Relaxed structures: amorphous SiO2/HfO2 with an oxide layer of 75% In and 25% Nb

Each slab has the added oxide between SiO2 below and HfO2 above. Learned potentials melted, quenched and relaxed it. DFT then relaxed only its middle, for up to 12 steps.

A slab (Hf24In6Nb2O110Si24), relaxed in r2SCAN:
166
Lattice="10.5 0 0 0 10.5 0 0 0 29" pbc="T T F"
O 2.104 0.169 5.245
O 1.002 2.716 5.182
O 2.278 7.878 5.204
O 9.487 4.816 5.3
O 1.642 5.239 5.311
O 3.65 2.209 5.447
O 10.461 9.365 5.507
Si 0.465 4.179 5.724
Si 2.14 1.703 5.797
Si 1.547 9.244 5.786
O 6.905 5.936 5.948
O 4.192 6.049 5.889
Si 2.596 6.413 5.909
O 9.032 7.354 5.89
O 7.857 9.764 5.853
O 5.622 3.816 6.046
O 6.033 1.217 6.219
Si 8.516 5.862 6.161
Si 9.152 8.893 6.319
Si 4.952 2.414 6.395
Si 5.515 5.344 6.562
Si 6.982 0.121 6.921
O 0.287 3.91 7.315
O 2.01 1.713 7.433
O 1.738 9.137 7.389
O 2.138 6.531 7.464
O 8.753 5.523 7.725
O 6.092 9.52 7.751
O 8.085 0.843 7.905
O 4.447 2.524 7.946
O 9.304 9.105 7.954
O 5.449 5.414 8.198
O 3.814 0.083 8.313
Si 2.284 7.912 8.286
Si 9.769 4.477 8.415
Si 3.244 1.565 8.475
O 3.886 8.082 8.535
Si 4.805 9.402 8.722
O 8.851 3.302 8.983
Si 8.84 10.316 8.957
O 0.22 5.181 9.496
O 1.365 7.724 9.583
Si 5.812 5.609 9.799
O 9.884 0.695 9.857
O 2.856 1.839 10.006
O 6.552 2.31 10.021
O 7.821 9.729 10.082
Si 7.799 3.297 10.208
O 6.236 7.107 10.199
O 7.114 4.746 10.341
Si 0.788 6.416 10.339
O 5.078 9.549 10.303
O 4.464 5.11 10.567
In 6.219 0.578 10.805
O 10.011 6.971 11.162
Si 9.806 1.428 11.326
O 1.966 5.877 11.287
O 8.797 2.746 11.411
In 7.263 8.246 11.479
Si 2.422 2.062 11.55
O 0.819 1.843 11.693
Si 3.333 5.082 11.722
O 2.877 3.539 11.984
O 9.033 0.459 12.38
O 3.22 1.002 12.523
O 6.607 10.136 12.589
Si 9.756 6.602 12.724
O 9.644 5.055 12.977
O 3.814 5.813 13.062
O 8.497 7.624 13.09
Si 7.812 0.362 13.476
O 0.43 7.343 13.605
O 0.533 9.956 13.919
O 7.422 1.833 14.102
In 2.502 6.927 14.095
In 8.956 3.579 14.207
O 3.261 8.845 14.234
Nb 3.38 0.16 14.263
O 10.241 2.01 14.473
O 8.1 9.809 14.635
O 7.338 4.779 14.832
Hf 9.738 8.699 14.765
Si 0.452 0.706 14.991
O 4.885 0.619 15.166
O 2.056 0.945 15.332
O 1.702 5.761 15.53
In 6.489 1.794 16.028
O 9.923 4.289 15.997
O 9.884 7.068 16.09
O 10.174 10.32 16.142
Si 0.282 5.659 16.211
O 5.153 6.682 16.151
Nb 6.386 5.334 16.308
O 5.452 3.626 16.395
O 8.156 1.765 17.454
O 7.914 5.706 17.579
O 5.612 1.53 17.927
O 0.334 5.572 17.877
O 3.05 8.826 17.889
O 8.286 8.859 17.885
O 0.302 1.751 17.972
O 3.129 1.806 18.002
In 9.562 3.445 17.97
O 3.1 5.255 17.952
O 5.525 8.876 18.02
O 0.277 8.804 18.111
Hf 9.59 0.057 18.183
O 5.528 5.297 18.227
Hf 4.281 7.116 18.211
Hf 4.212 3.555 18.303
Hf 9.459 7.243 18.299
Hf 4.196 0.009 18.388
Hf 6.932 1.833 19.449
O 8.011 3.615 19.399
Hf 1.648 1.838 19.489
Hf 1.696 5.307 19.499
Hf 1.689 8.788 19.514
Hf 6.905 8.878 19.46
O 8.067 0.173 19.615
Hf 6.988 5.382 19.553
O 2.82 7.061 19.694
O 2.787 0.044 19.804
O 0.293 3.641 19.849
O 2.799 3.571 19.796
O 8.073 7.099 19.776
O 0.267 0.089 19.928
O 5.502 3.433 19.913
O 5.526 7.131 19.91
O 5.515 0.069 19.974
O 0.265 7.034 19.954
O 1.421 1.829 21.609
O 6.668 1.825 21.597
O 1.424 5.327 21.616
O 6.671 5.332 21.599
O 1.421 8.822 21.609
O 6.669 8.824 21.604
O 4.141 1.818 21.797
O 9.396 1.828 21.799
O 4.146 5.321 21.806
O 9.397 5.324 21.803
O 4.144 8.818 21.803
O 9.396 8.826 21.797
Hf 0.012 0.075 22.088
Hf 5.258 0.07 22.086
Hf 0.014 3.576 22.097
Hf 5.257 3.57 22.081
Hf 0.015 7.075 22.094
Hf 5.263 7.071 22.091
Hf 2.677 1.817 23.194
Hf 7.924 1.825 23.183
Hf 2.68 5.318 23.199
Hf 7.924 5.324 23.186
Hf 2.676 8.816 23.194
Hf 7.927 8.825 23.186
O 6.632 3.577 23.548
O 1.385 0.074 23.56
O 3.828 0.067 23.619
O 6.633 0.081 23.555
O 9.074 0.075 23.611
O 1.385 3.57 23.572
O 3.828 3.564 23.616
O 9.072 3.573 23.618
O 1.385 7.077 23.571
O 3.828 7.066 23.621
O 6.634 7.076 23.565
O 9.074 7.077 23.612

A slab (Hf24In6Nb2O110Si24), relaxed in r2SCAN:
166
Lattice="10.5 0 0 0 10.5 0 0 0 29" pbc="T T F"
O 3.56 4.599 5.138
O 1.228 3.155 5.341
O 6.222 5.467 5.392
O 5.62 2.829 5.464
O 1.014 5.761 5.491
O 0.452 0.403 5.735
O 6.392 0.08 5.849
Si 5.069 4.354 5.784
Si 2.032 4.522 5.79
O 8.871 6.285 5.806
O 6.923 8.059 5.913
O 0.21 8.219 5.996
Si 7.275 6.494 6.147
Si 0.953 1.858 6.302
Si 10.4 6.647 6.292
Si 6.131 1.59 6.416
Si 7.186 9.444 6.728
Si 10.399 9.663 6.668
O 8.786 9.761 6.838
O 2.431 1.623 6.911
O 7.603 1.926 6.975
O 10.278 2.245 7.356
O 4.848 4.446 7.391
O 2.263 4.556 7.402
O 5.017 1.381 7.569
O 8.531 4.134 7.731
O 7.056 6.276 7.739
Si 8.781 2.547 7.863
O 0.083 6.417 7.902
Si 3.51 1.493 8.103
O 0.661 9.747 8.114
O 6.623 9.384 8.263
Si 3.548 4.322 8.36
Si 7.683 5.137 8.669
O 3.064 0.186 8.913
O 3.448 2.837 9.008
O 8.709 1.991 9.369
Si 10.142 6.539 9.437
Si 1.645 10.047 9.411
O 6.591 4.422 9.605
O 3.66 5.323 9.598
O 8.745 5.782 9.683
O 9.863 8.077 9.853
Si 6.304 9.154 9.864
O 5.102 10.136 10.348
O 0.764 0.486 10.405
O 0.762 5.885 10.379
O 5.809 7.699 10.513
O 2.452 9.105 10.519
O 7.724 9.454 10.605
Si 8.952 2.46 10.898
O 10.176 3.538 10.869
Si 8.941 8.522 11.123
Si 6.487 4.036 11.187
Si 3.722 4.839 11.155
Si 3.767 9.839 11.273
O 4.91 3.757 11.438
Si 0.739 4.647 11.419
O 7.477 2.806 11.452
O 2.298 4.156 11.52
Si 0.094 0.281 11.872
O 9.392 1.325 11.93
O 8.474 7.259 11.947
O 4.103 6.172 11.974
Si 5.104 7.439 12.003
O 3.407 0.694 12.108
O 9.934 9.33 12.1
O 7.029 5.152 12.18
O 4.228 8.742 12.374
O 0.28 5.064 12.89
Si 7.597 6.414 13.001
O 1.016 0.418 13.181
O 6.193 7.278 13.214
Nb 2.896 1.347 13.875
O 1.797 2.826 14.246
O 8.467 6.073 14.275
Hf 0.223 4.032 14.543
O 4.472 2.042 14.594
O 9.345 2.727 14.728
In 0.631 9.799 14.905
O 2.623 0.059 15.168
O 3.331 6.879 15.263
O 0.011 7.928 15.362
O 6.802 8.542 15.938
In 5.144 7.22 15.989
O 6.881 0.688 16.067
In 8.49 7.131 16.066
O 0.38 5.09 16.191
In 1.599 6.932 16.233
O 10.056 0.335 16.278
Hf 8.581 1.841 16.3
Hf 5.419 2.038 16.337
O 6.701 5.974 16.342
O 6.946 3.197 16.436
Hf 6.837 9.637 17.567
O 4.794 8.618 17.713
O 8.761 8.639 17.657
O 9.233 3.058 17.769
O 4.576 3.257 17.831
O 1.634 8.647 17.787
O 5.042 0.692 17.945
In 6.865 4.811 17.979
O 8.84 5.875 17.977
O 1.773 3.49 18.14
O 4.713 5.881 18.098
O 8.423 0.615 18.191
O 1.619 0.651 18.192
O 1.806 5.97 18.154
Hf 10.295 10.002 18.259
Hf 10.467 4.655 18.352
Hf 3.282 9.895 18.399
Nb 3.332 4.59 18.671
O 6.865 3.23 19.343
O 6.73 8.544 19.355
Hf 5.186 2.007 19.638
Hf 1.554 2.071 19.645
Hf 8.572 2.073 19.624
Hf 5.114 7.33 19.557
In 8.546 7.354 19.565
Hf 1.533 7.392 19.65
O 10.382 8.542 19.716
O 3.315 8.511 19.842
O 10.37 3.265 19.911
O 3.411 0.73 20.02
O 10.318 0.735 19.997
O 0.018 5.929 20.036
O 6.739 6.016 19.982
O 3.421 3.309 20.069
O 3.325 5.929 20.134
O 6.792 0.869 20.154
O 1.593 1.889 21.735
O 5.095 1.892 21.732
O 8.587 1.895 21.736
O 1.609 7.138 21.728
O 5.102 7.141 21.728
O 8.594 7.143 21.734
O 1.601 4.611 21.927
O 5.101 4.613 21.93
O 8.601 4.617 21.937
O 1.597 9.863 21.924
O 5.101 9.866 21.922
O 8.6 9.865 21.926
Hf 3.349 0.48 22.212
Hf 6.849 0.484 22.215
Hf 10.348 0.479 22.217
Hf 3.353 5.729 22.214
Hf 6.849 5.732 22.22
Hf 10.353 5.726 22.217
Hf 1.599 3.142 23.32
Hf 5.098 3.143 23.32
Hf 8.597 3.144 23.324
Hf 1.603 8.391 23.312
Hf 5.102 8.394 23.312
Hf 8.6 8.395 23.317
O 3.348 1.849 23.687
O 10.343 1.847 23.69
O 6.842 1.85 23.692
O 3.347 4.292 23.745
O 6.848 4.294 23.749
O 10.353 4.289 23.75
O 3.357 7.1 23.685
O 6.846 7.102 23.692
O 10.358 7.097 23.684
O 3.35 9.542 23.737
O 6.852 9.544 23.74
O 10.351 9.538 23.743

A slab (Hf24In6Nb2O110Si24), relaxed in r2SCAN:
166
Lattice="10.5 0 0 0 10.5 0 0 0 29" pbc="T T F"
O 8.038 7.598 5.235
O 1.297 8.131 5.32
O 9.515 9.741 5.257
O 1.614 5.299 5.437
O 1.598 0.231 5.485
O 8.597 4.931 5.62
O 2.584 2.646 5.734
O 6.602 9.758 5.714
Si 0.568 9.525 5.818
Si 8.099 9.102 5.864
O 4.185 0.449 6.195
O 0.085 3.268 6.232
Si 1.607 3.85 6.242
Si 8.619 6.443 6.199
Si 1.216 6.733 6.161
Si 2.69 1.112 6.317
O 10.165 6.702 6.6
Si 9.147 3.828 6.696
O 7.977 2.748 6.862
Si 5.559 10.349 6.853
O 0.426 9.484 7.444
O 2.138 6.81 7.496
O 8.351 9.051 7.476
O 6.371 1.012 7.6
O 7.773 6.522 7.571
O 2.039 4.202 7.761
O 2.243 1.185 7.887
O 9.152 0.88 8.062
Si 7.746 1.691 8.057
O 5.19 9.317 8.085
O 9.245 4.48 8.204
Si 9.56 9.828 8.232
Si 2.451 5.575 8.509
O 6.657 4.666 8.831
Si 8.066 5.465 8.752
O 4.051 5.562 8.754
Si 2.707 1.233 9.427
O 4.285 0.896 9.487
O 7.411 2.101 9.604
Si 5.029 9.939 9.593
Si 5.308 5.143 9.653
O 9.694 9.322 9.767
O 2.329 2.639 10.102
O 2.017 5.277 10.056
O 8.607 6.129 10.072
O 1.977 0.128 10.347
O 3.986 8.934 10.366
O 6.423 10.261 10.359
O 4.509 4.036 10.578
O 5.727 6.38 10.629
Si 2.871 4.018 10.68
Si 7.043 1.198 10.931
O 1.335 8.256 10.98
Si 2.567 9.302 11.071
Si 10.29 8.813 11.201
O 8.462 1.022 11.671
Si 8.965 6.099 11.65
O 9.4 7.656 11.901
O 5.986 1.807 11.986
O 10.136 5.097 12
Si 6.089 6.421 12.211
O 2.578 4.1 12.293
O 10.424 10.013 12.28
O 7.545 5.687 12.386
O 2.932 9.517 12.64
Si 9.57 0.794 12.827
O 4.762 5.699 12.937
O 6.322 7.836 12.922
O 0.033 2.04 13.135
In 0.471 3.992 13.435
Si 3.598 4.713 13.44
In 5.863 2.164 13.946
Si 3.509 9.593 14.107
O 8.751 0.324 14.171
O 4.28 3.501 14.27
O 7.396 3.653 14.283
O 4.133 0.563 14.476
O 2.404 5.129 14.519
O 4.383 8.31 14.602
In 6.521 7.678 14.934
O 9.89 4.835 15.009
O 2.358 9.579 15.334
Nb 8.296 4.249 15.7
O 6.488 1.732 15.881
O 1.796 2.361 15.883
Hf 8.091 0.502 15.994
O 7.133 5.955 15.998
O 4.404 5.79 16.145
In 3.243 7.497 16.107
O 6.828 9.335 16.104
Nb 3 0.86 16.188
O 8.995 2.425 16.201
Hf 3.364 4.066 16.185
O 4.206 2.268 16.555
O 9.548 0.142 17.425
In 0.218 2.303 17.433
O 4.151 0.004 17.507
O 7.243 4.011 17.65
O 9.887 4.338 17.749
O 1.982 7.498 17.734
O 4.651 7.74 17.693
O 1.719 0.597 17.774
O 2.114 4.406 17.751
Hf 5.947 2.379 17.891
O 4.742 4.108 17.9
Hf 5.886 5.897 17.911
O 9.922 7.468 17.878
O 7.023 0.587 18.029
O 7.078 7.6 18.096
In 0.528 9.264 18.138
Hf 5.93 9.295 18.183
Hf 0.559 5.852 18.346
O 4.471 2.113 19.317
O 9.647 2.229 19.275
Hf 8.538 0.535 19.434
Hf 3.156 0.557 19.413
Hf 3.308 4.014 19.437
Hf 8.512 4.051 19.377
Hf 3.349 7.632 19.433
Hf 8.545 7.561 19.447
O 4.422 5.916 19.486
O 7.127 5.681 19.729
O 4.466 9.35 19.695
O 9.623 9.342 19.722
O 7.135 2.437 19.797
O 9.675 5.8 19.805
O 1.915 9.284 19.808
O 2.026 2.37 19.854
O 1.906 5.839 19.884
O 7.133 9.343 19.881
O 3.048 0.574 21.512
O 8.299 0.574 21.516
O 3.046 4.074 21.514
O 8.298 4.074 21.518
O 3.049 7.574 21.511
O 8.3 7.573 21.516
O 0.52 0.574 21.704
O 5.771 0.574 21.708
O 0.519 4.075 21.709
O 5.769 4.072 21.708
O 0.52 7.575 21.707
O 5.773 7.573 21.707
Hf 1.635 2.325 21.995
Hf 6.886 2.324 22
Hf 1.634 5.826 21.994
Hf 6.885 5.822 21.998
Hf 1.636 9.324 21.993
Hf 6.887 9.324 21.998
Hf 4.299 0.572 23.098
Hf 9.551 0.573 23.099
Hf 4.298 4.072 23.099
Hf 9.549 4.073 23.102
Hf 4.299 7.573 23.095
Hf 9.55 7.574 23.1
O 0.197 2.322 23.522
O 3.003 2.326 23.47
O 5.445 2.323 23.525
O 8.255 2.326 23.475
O 0.196 5.824 23.523
O 3.002 5.828 23.469
O 5.444 5.822 23.52
O 8.253 5.825 23.474
O 0.197 9.324 23.521
O 3.004 9.327 23.468
O 5.446 9.322 23.521
O 8.254 9.326 23.473

A slab (Hf24In6Nb2O110Si24), relaxed in r2SCAN:
166
Lattice="10.5 0 0 0 10.5 0 0 0 29" pbc="T T F"
O 3.55 8.438 5.138
O 6.117 7.909 5.2
O 0.806 8.001 5.333
O 8.722 7.001 5.371
O 2.307 5.9 5.579
O 5.354 0.035 5.797
O 6.654 5.325 5.84
Si 2.321 7.546 5.76
Si 4.986 8.916 5.825
Si 7.18 6.887 5.93
O 6.625 2.439 6.202
Si 10.06 7.42 6.237
Si 6.469 0.862 6.722
O 7.717 10.283 6.666
O 0.992 3.598 6.773
Si 6.401 3.985 6.783
Si 1.484 5.181 6.828
O 0.138 6.085 6.997
O 9.618 8.591 7.288
O 4.889 4.062 7.353
O 7.299 7.582 7.416
O 2.421 7.739 7.375
O 4.834 8.659 7.431
Si 8.091 9.01 7.653
O 7.447 4.266 7.982
Si 1.266 2.675 8.108
O 2.571 5.163 8.054
O 0.709 1.144 8.221
Si 3.432 8.661 8.225
O 2.777 10.134 8.218
O 6.251 1.048 8.347
O 2.889 2.609 8.299
Si 3.678 4.028 8.419
O 8.045 9.677 9.116
Si 1.515 0.102 9.177
O 0.399 3.446 9.208
Si 7.488 5.096 9.461
O 3.866 7.775 9.538
Si 6.74 0.037 9.563
O 6.444 6.498 9.692
O 0.578 9.389 9.693
O 9.091 5.323 9.761
O 3.932 4.378 9.987
O 5.766 9.315 9.986
Si 5.378 7.752 10.182
Si 10.392 4.455 10.347
O 2.109 0.837 10.491
O 6.877 4.187 10.675
O 1.306 5.24 10.735
O 6.971 0.976 10.846
Si 2.736 4.574 11.154
Si 0.33 8.911 11.253
O 4.441 1.248 11.595
O 9.979 3.595 11.621
O 9.679 7.813 11.577
Si 2.849 1.514 11.743
O 2.521 3.092 11.745
O 5.191 7.45 11.774
O 1.761 8.485 11.815
In 5.724 5.384 11.945
O 10.225 10.262 12.013
Si 5.96 1.171 12.126
O 3.538 5.502 12.207
In 8.257 3.274 12.479
O 7.909 5.56 12.825
O 6.417 2.507 12.888
In 3.158 7.538 12.892
O 6.179 10.311 13.027
O 2.369 0.956 13.174
Hf 9.107 7.111 13.375
Si 9.798 10.401 13.556
O 0.359 6.394 13.817
O 9.209 1.374 13.877
O 5.82 5.556 14.004
O 8.624 9.262 13.979
O 3.162 9.125 14.26
Si 2.175 10.365 14.363
O 8.401 3.876 14.541
O 0.58 10.016 14.482
Si 7.375 5.216 14.649
O 2.808 6.361 14.743
Nb 6.808 10.029 14.8
O 8.155 6.561 15.107
O 5.165 0.767 15.213
O 3.88 3.496 15.178
Si 1.213 6.125 15.171
In 4.487 5.48 15.565
O 6.352 8.54 15.688
O 2.387 0.789 15.767
In 9.025 2.344 15.755
O 0.975 4.654 15.799
O 7.57 0.747 16.042
Nb 4.011 1.925 16.008
O 6.566 4.54 16.008
O 0.786 7.289 16.222
O 10.481 2.239 17.32
O 5.281 2.348 17.501
O 5.172 6.202 17.45
O 2.741 2.475 17.674
In 1.46 4.234 17.725
O 0.198 9.648 17.734
O 7.901 2.694 17.758
O 2.517 6.107 17.835
O 2.724 9.592 17.815
O 5.437 9.703 17.783
O 7.779 6.136 17.887
Hf 6.562 7.915 17.871
Hf 1.471 7.965 17.912
O 7.922 9.512 17.898
Hf 1.386 0.754 17.987
Hf 6.68 4.41 17.958
Hf 6.703 0.771 18.079
O 10.312 4.435 18.977
Hf 9.328 2.595 19.237
Hf 3.941 6.096 19.242
O 10.425 7.619 19.189
Hf 4.027 2.579 19.326
O 5.155 4.331 19.283
Hf 9.339 9.537 19.265
Hf 4.089 9.599 19.307
Hf 9.122 6.087 19.362
O 5.211 7.793 19.397
O 10.484 0.912 19.51
O 5.233 0.906 19.59
O 2.657 0.858 19.701
O 7.965 0.875 19.689
O 2.666 4.254 19.727
O 2.691 7.85 19.744
O 7.909 4.307 19.765
O 7.922 7.848 19.766
O 3.82 2.59 21.404
O 9.07 2.587 21.402
O 3.821 6.079 21.402
O 9.07 6.084 21.402
O 3.824 9.58 21.398
O 9.076 9.582 21.402
O 1.291 2.583 21.593
O 6.541 2.584 21.596
O 1.292 6.082 21.593
O 6.542 6.082 21.599
O 1.296 9.583 21.6
O 6.547 9.581 21.59
Hf 2.408 0.834 21.883
Hf 7.659 0.834 21.878
Hf 2.411 4.333 21.885
Hf 7.66 4.333 21.884
Hf 2.411 7.831 21.88
Hf 7.662 7.832 21.884
Hf 5.073 2.583 22.989
Hf 10.322 2.583 22.987
Hf 5.073 6.081 22.99
Hf 10.324 6.082 22.988
Hf 5.076 9.58 22.982
Hf 10.323 9.582 22.989
O 0.967 0.834 23.412
O 3.776 0.835 23.354
O 6.217 0.83 23.403
O 9.024 0.836 23.355
O 0.971 4.33 23.41
O 3.777 4.34 23.363
O 6.221 4.329 23.414
O 9.028 4.34 23.36
O 0.972 7.83 23.41
O 3.78 7.833 23.352
O 6.223 7.834 23.411
O 9.03 7.834 23.359

A slab (Hf24In6Nb2O110Si24), relaxed in r2SCAN:
166
Lattice="10.5 0 0 0 10.5 0 0 0 29" pbc="T T F"
O 10.174 3.996 5.159
O 0.719 6.55 5.227
O 10.313 9.225 5.319
O 7.575 3.194 5.461
O 2.319 4.42 5.537
O 6.128 1.006 5.637
O 9.475 1.37 5.55
O 4.923 3.544 5.811
Si 0.816 5 5.791
Si 9.132 2.937 5.867
Si 0.765 8.012 5.93
O 2.261 8.677 5.99
Si 6.217 2.586 6.138
O 4.152 6.164 6.079
Si 10.264 0.127 6.204
O 5.412 8.695 6.213
Si 3.755 4.588 6.31
O 3.888 0.28 6.39
O 1.303 0.606 6.42
Si 5.433 10.312 6.531
Si 2.505 10.096 6.792
Si 4.936 7.294 6.956
O 0.504 5.069 7.389
O 6.242 6.45 7.403
O 9.269 3.171 7.471
O 0.287 7.834 7.475
O 9.679 10.195 7.666
O 6.409 2.52 7.763
O 8.171 8.088 7.824
O 3.454 4.271 7.874
O 6.099 10.469 8.014
Si 9.619 8.668 8.224
Si 9.75 4.507 8.256
O 4.032 7.667 8.26
O 8.523 5.543 8.383
Si 7.463 6.754 8.396
O 2.544 9.824 8.385
Si 6.594 1.3 8.824
Si 3.349 8.723 9.28
O 8.01 0.854 9.436
Si 3.635 3.899 9.376
O 10.36 4.145 9.679
O 9.998 8.47 9.76
O 2.563 2.903 9.917
O 6.904 7.101 9.887
O 5.721 1.822 10.13
O 4.663 4.65 10.232
O 4.279 9.676 10.222
O 2.636 7.729 10.356
Si 8.5 1.002 10.986
O 8.793 2.58 11.087
Si 9.961 3.668 11.172
O 2.441 0.771 11.284
Si 10.054 8.79 11.348
O 9.516 10.349 11.384
Si 2.195 2.36 11.465
Si 6.474 7.294 11.465
O 4.848 6.931 11.582
Si 3.714 10.32 11.63
Si 5.926 1.708 11.786
O 0.678 2.789 11.751
Si 3.313 7.566 11.844
O 7.275 0.839 12.033
O 9.582 4.976 11.984
O 9.132 7.644 12.043
O 6.668 8.715 12.145
O 0.925 8.793 12.132
In 4.623 4.706 12.306
O 7.18 6.056 12.287
O 4.773 0.757 12.352
O 3.024 3.244 12.513
O 5.972 3.093 12.581
O 3.467 9.021 12.573
Si 8.784 6.188 12.73
O 2.72 6.452 12.823
In 7.469 9.557 13.841
O 1.678 0.982 13.965
In 0.901 9.613 14.027
O 4.648 5.147 14.249
O 9.113 6.178 14.263
O 9.426 10.21 14.375
Hf 2.074 2.772 14.613
O 8.124 2.889 14.689
Nb 3.117 6.289 14.834
O 4.165 2.321 14.857
Hf 6.162 3.169 14.909
O 6.681 0.559 15.046
O 1.664 7.895 15.146
O 0.188 3.228 15.285
O 2.24 4.873 15.509
O 6.867 8.309 15.597
In 9.241 1.442 15.718
In 9.084 4.639 15.656
O 6.906 4.955 15.663
O 4.239 7.188 15.93
O 2.141 2.236 16.489
Hf 3.973 1.247 16.573
Hf 6.238 6.521 16.625
O 6.027 2.506 16.697
O 2.613 10.094 16.708
Hf 6.896 9.937 16.777
Nb 1.784 8.492 17.056
O 8.738 10.499 17.218
O 10.078 5.237 17.429
O 5.054 10.235 17.425
O 9.427 2.625 17.51
Hf 0.844 3.485 17.62
O 7.731 6.708 17.815
O 0.202 8.91 17.791
O 5.076 5.442 17.909
O 4.066 2.437 18.08
O 2.543 7.234 18.166
Hf 5.888 3.372 18.568
O 2.243 4.429 18.811
O 7.106 9.25 18.774
O 1.192 2.04 18.936
O 7.56 4.311 19.081
Hf 8.976 5.789 19.132
Hf 9.079 9.409 19.121
O 6.91 1.801 19.159
Hf 3.655 5.894 19.317
Hf 8.748 2.442 19.462
In 5.127 9.55 19.478
Hf 2.919 2.473 19.668
O 9.579 0.624 19.949
O 9.938 4.115 19.93
O 4.62 7.6 19.926
O 9.602 7.602 19.891
O 4.2 0.772 20.041
O 4.523 4.053 20.016
O 3.253 2.421 21.623
O 8.503 2.423 21.628
O 3.244 5.907 21.626
O 8.494 5.907 21.628
O 3.251 9.411 21.625
O 8.503 9.411 21.626
O 0.527 2.413 21.818
O 5.778 2.416 21.821
O 0.521 5.909 21.823
O 5.77 5.915 21.827
O 0.527 9.408 21.815
O 5.773 9.412 21.822
Hf 4.663 0.665 22.11
Hf 9.914 0.66 22.108
Hf 4.657 4.164 22.113
Hf 9.904 4.16 22.114
Hf 4.657 7.662 22.113
Hf 9.909 7.658 22.111
Hf 1.994 2.412 23.206
Hf 7.245 2.415 23.21
Hf 1.989 5.907 23.21
Hf 7.241 5.913 23.214
Hf 1.993 9.408 23.206
Hf 7.244 9.412 23.208
O 0.846 0.658 23.633
O 3.285 0.664 23.574
O 6.097 0.664 23.636
O 8.537 0.665 23.575
O 0.839 4.159 23.64
O 3.281 4.161 23.584
O 6.09 4.163 23.642
O 8.531 4.163 23.589
O 0.842 7.661 23.638
O 3.281 7.66 23.581
O 6.092 7.667 23.643
O 8.534 7.66 23.579
